Relaxed structures from a DFT study of these cases:
- the sublimation Cu2(C11H23N2O)2(s) → Cu2(C11H23N2O)2(g) (C11H23N2O has SMILES CC(C)N=C([N-]C(C)C)OC(C)(C)C); molecular crystal, 4 formula units per primitive cell
- the sublimation 1/2 Cu2(C11H23N2O)2(s) → CuC11H23N2O(g) (C11H23N2O has SMILES CC(C)N=C([N-]C(C)C)OC(C)(C)C); molecular crystal, 4 formula units per primitive cell
- gaseous Cu2(C11H23N2O)2 in the saturated vapor over solid Cu2(C11H23N2O)2 (C11H23N2O has SMILES CC(C)N=C([N-]C(C)C)OC(C)(C)C); molecular crystal, 4 formula units per primitive cell
- gaseous CuC11H23N2O in the saturated vapor over solid Cu2(C11H23N2O)2 (C11H23N2O has SMILES CC(C)N=C([N-]C(C)C)OC(C)(C)C); molecular crystal, 4 formula units per primitive cell
- gaseous Cu2(C11H23N2O)2 (C11H23N2O has SMILES CC(C)N=C([N-]C(C)C)OC(C)(C)C); 4 formula units per primitive cell
- gaseous CuC11H23N2O, the monomer of Cu2(C11H23N2O)2 (C11H23N2O has SMILES CC(C)N=C([N-]C(C)C)OC(C)(C)C); 4 formula units per primitive cell

They can include metastable forms, forms that only their symmetry keeps from distorting, and reference structures, such as a clean host or a free molecule. Many lattices were held, and may come from another functional.

The crystal (Cu2(C11H23N2O)2), relaxed in rev-vdW-DF2 with the lattice free:
{"group": "Pbca", "cell": {"a": 10.844, "b": 18.205, "c": 12.846}, "sites": [["C", "8c", 0.0091, 0.6069, 0.7835], ["C", "8c", 0.0507, 0.6327, 0.1868], ["C", "8c", 0.0919, 0.7187, 0.4526], ["C", "8c", 0.1112, 0.0859, 0.7712], ["C", "8c", 0.1338, 0.5365, 0.3471], ["C", "8c", 0.1617, 0.5376, 0.0817], ["C", "8c", 0.1718, 0.1539, 0.8194], ["C", "8c", 0.1729, 0.5931, 0.1705], ["C", "8c", 0.18, 0.6562, 0.4242], ["C", "8c", 0.2132, 0.1527, 0.502], ["C", "8c", 0.2216, 0.1457, 0.1459], ["Cu", "8c", 0.0144, 0.5606, 0.5366], ["H", "8c", 0.0082, 0.1451, 0.6515], ["H", "8c", 0.0125, 0.721, 0.3993], ["H", "8c", 0.023, 0.0941, 0.2906], ["H", "8c", 0.0235, 0.6582, 0.1126], ["H", "8c", 0.0561, 0.7107, 0.5324], ["H", "8c", 0.057, 0.6764, 0.2456], ["H", "8c", 0.0576, 0.558, 0.8133], ["H", "8c", 0.0718, 0.6343, 0.7278], ["H", "8c", 0.0822, 0.5007, 0.0921], ["H", "8c", 0.1091, 0.1804, 0.8758], ["H", "8c", 0.1355, 0.1149, 0.1334], ["H", "8c", 0.1399, 0.728, 0.9499], ["H", "8c", 0.1488, 0.5674, 0.0077], ["H", "8c", 0.1492, 0.108, 0.4819], ["H", "8c", 0.1615, 0.2049, 0.5031], ["H", "8c", 0.1762, 0.0625, 0.7145], ["H", "8c", 0.1951, 0.1945, 0.7587], ["H", "8c", 0.207, 0.1859, 0.2088], ["H", "8c", 0.2194, 0.6673, 0.3469], ["H", "8c", 0.2425, 0.1761, 0.074], ["H", "8c", 0.2431, 0.6386, 0.8606], ["H", "8c", 0.2467, 0.5048, 0.0746], ["H", "8c", 0.249, 0.1423, 0.5811], ["N", "8c", 0.0865, 0.0312, 0.8523], ["N", "8c", 0.1131, 0.5862, 0.4221], ["O", "8c", 0.2137, 0.5536, 0.2671]]}

A free molecule (22 C, 2 Cu, 46 H, 4 N and 2 O atoms), relaxed in rev-vdW-DF2:
76
pbc="F F F"
H -2.479 3.526 2.888
H -1.531 3.635 1.375
H -2.675 2.294 1.613
H -1.992 1.656 4.574
H -2.096 0.403 3.3
H -0.615 0.553 4.284
H -2.858 2.153 -1.062
H -4.274 1.832 -2.107
H -2.618 1.59 -2.736
H -4.216 -1.168 0.205
H -3.848 0.501 0.685
H -5.231 0.177 -0.397
H 2.858 -2.153 1.062
H 4.274 -1.832 2.107
H 2.618 -1.59 2.736
H 4.216 1.168 -0.205
H 3.848 -0.501 -0.685
H 5.231 -0.177 0.397
H 2.479 -3.526 -2.888
H 1.531 -3.635 -1.375
H 2.675 -2.294 -1.613
H 1.992 -1.656 -4.574
H 2.096 -0.403 -3.3
H 0.615 -0.553 -4.284
H 0.716 4.093 1.73
H 2.277 4.884 1.402
H 1.88 3.343 0.601
H 4.166 2.613 1.458
H 4.412 4.062 2.458
H 4.439 2.451 3.22
H 2.656 3.291 4.851
H 2.697 4.874 4.025
H 1.148 4.016 4.234
H -0.716 -4.093 -1.73
H -2.277 -4.884 -1.402
H -1.88 -3.343 -0.601
H -4.166 -2.613 -1.458
H -4.412 -4.062 -2.458
H -4.439 -2.451 -3.22
H -2.656 -3.291 -4.851
H -2.697 -4.874 -4.025
H -1.148 -4.016 -4.234
H -0.157 2.772 3.304
H -3.66 -0.582 -2.188
H 3.66 0.582 2.188
H 0.157 -2.772 -3.304
O 1.881 1.815 2.894
O -1.881 -1.815 -2.894
C 1.223 1.187 1.851
C -1.223 -1.187 -1.851
N -0.097 1.356 1.743
N -1.915 -0.393 -1.027
N 1.915 0.393 1.027
N 0.097 -1.356 -1.743
Cu -1.046 0.481 0.385
Cu 1.046 -0.481 -0.385
C -1.942 2.941 2.124
C -1.422 1.121 3.797
C -3.259 1.49 -1.847
C -4.201 -0.126 -0.151
C 3.259 -1.49 1.847
C 4.201 0.126 0.151
C 1.942 -2.941 -2.124
C 1.422 -1.121 -3.797
C 1.782 3.911 1.54
C 3.958 3.059 2.439
C 2.22 3.882 4.032
C -1.782 -3.911 -1.54
C -3.958 -3.059 -2.439
C -2.22 -3.882 -4.032
C -0.841 2.099 2.769
C -3.281 0.035 -1.362
C 3.281 -0.035 1.362
C 0.841 -2.099 -2.769
C 2.455 3.178 2.697
C -2.455 -3.178 -2.697

A free molecule (22 C, 2 Cu, 46 H, 4 N and 2 O atoms), relaxed in rev-vdW-DF2:
76
pbc="F F F"
H -2.507 -2.944 3.287
H -1.224 -1.791 3.758
H -2.431 -1.325 2.536
H -2.374 -2.387 0.197
H -1.141 -3.621 -0.174
H -2.478 -4.01 0.946
H 0.296 2.412 2.338
H -0.402 4.044 2.569
H 0.43 3.629 1.042
H -3.427 1.846 1.916
H -1.997 1.378 2.866
H -2.702 3.006 3.068
H 4.11 -2.839 -2.17
H 2.537 -3.5 -1.633
H 2.587 -2.028 -2.64
H 4.012 0.18 0.114
H 3.505 0.177 -1.592
H 4.996 -0.681 -1.108
H -0.901 -0.218 -3.909
H 0.871 -0.23 -3.747
H 0.112 0.619 -5.124
H 1.348 2.774 -4.489
H 2.1 1.972 -3.079
H 1.136 3.456 -2.849
H 4.366 -3.728 1.718
H 4.247 -4.084 3.463
H 3.289 -5.03 2.289
H 1.165 -4.455 3.59
H 2.169 -3.524 4.732
H 0.785 -2.738 3.938
H 2.199 -0.896 2.915
H 3.533 -1.575 3.881
H 3.758 -1.302 2.137
H -4.484 1.587 -2.721
H -3.281 0.909 -1.594
H -2.82 1.291 -3.28
H -3.989 2.777 -0.029
H -5.031 3.559 -1.24
H -3.706 4.485 -0.49
H -2.842 5.025 -2.835
H -4.191 4.083 -3.532
H -2.506 3.705 -3.988
H -0.357 -3.566 2.18
H -2.033 3.595 0.736
H 3.643 -2.301 0.222
H -0.911 2.268 -3.555
O 1.827 -3.139 1.347
O -1.649 3.137 -1.563
C 1.188 -2.022 0.842
C -1.04 2.02 -1.023
N -0.014 -1.667 1.322
N -1.278 1.682 0.253
N 1.791 -1.36 -0.143
N -0.199 1.341 -1.8
Cu -0.694 0.008 0.847
Cu 0.842 -0.01 -1.027
C -1.823 -2.165 2.914
C -1.785 -3.217 0.622
C -0.229 3.241 1.834
C -2.478 2.217 2.334
C 3.096 -2.574 -1.828
C 3.968 -0.434 -0.798
C 0.008 0.387 -4.052
C 1.21 2.522 -3.425
C 3.679 -4.028 2.522
C 1.597 -3.463 3.793
C 3.033 -1.615 2.901
C -3.424 1.619 -2.423
C -3.999 3.492 -0.862
C -3.157 4.022 -3.16
C -0.937 -2.713 1.798
C -1.553 2.743 1.239
C 3.155 -1.708 -0.566
C -0.048 1.671 -3.225
C 2.528 -3.036 2.659
C -3.075 3.042 -1.992

A free molecule (11 C, 1 Cu, 23 H, 2 N and 1 O atoms), relaxed in rev-vdW-DF2:
38
pbc="F F F"
H -2.168 0.118 -3.965
H -0.924 -0.992 -3.319
H -0.434 0.503 -4.152
H -2.57 2.379 -2.835
H -0.84 2.798 -2.999
H -1.614 2.828 -1.393
H 3.283 2.25 0.81
H 2.867 2.237 2.55
H 1.621 2.637 1.332
H 3.047 -1.443 1.675
H 4.119 -0.2 0.989
H 3.724 -0.169 2.731
H -1.559 -1.792 -1.101
H -1.254 -3.123 0.042
H 0.11 -2.148 -0.561
H 0.727 -1.84 1.886
H -0.745 -2.648 2.479
H -0.393 -0.974 2.986
H -2.702 -0.282 2.133
H -3.025 -1.963 1.622
H -3.163 -0.625 0.444
H -1.935 0.374 -1.468
H 1.321 0.314 2.15
Cu 2.107 0.807 -1.768
N 0.124 0.759 -1.533
O -0.697 0.211 0.6
C 0.349 0.388 -0.278
N 1.635 0.228 0.076
C -1.184 0.066 -3.473
C -1.582 2.298 -2.356
C 2.494 2 1.54
C 3.321 -0.378 1.729
C -0.944 -2.107 -0.247
C -0.329 -1.683 2.147
C -2.595 -1 1.307
C -1.191 0.83 -2.147
C 2.123 0.517 1.418
C -1.123 -1.173 0.947
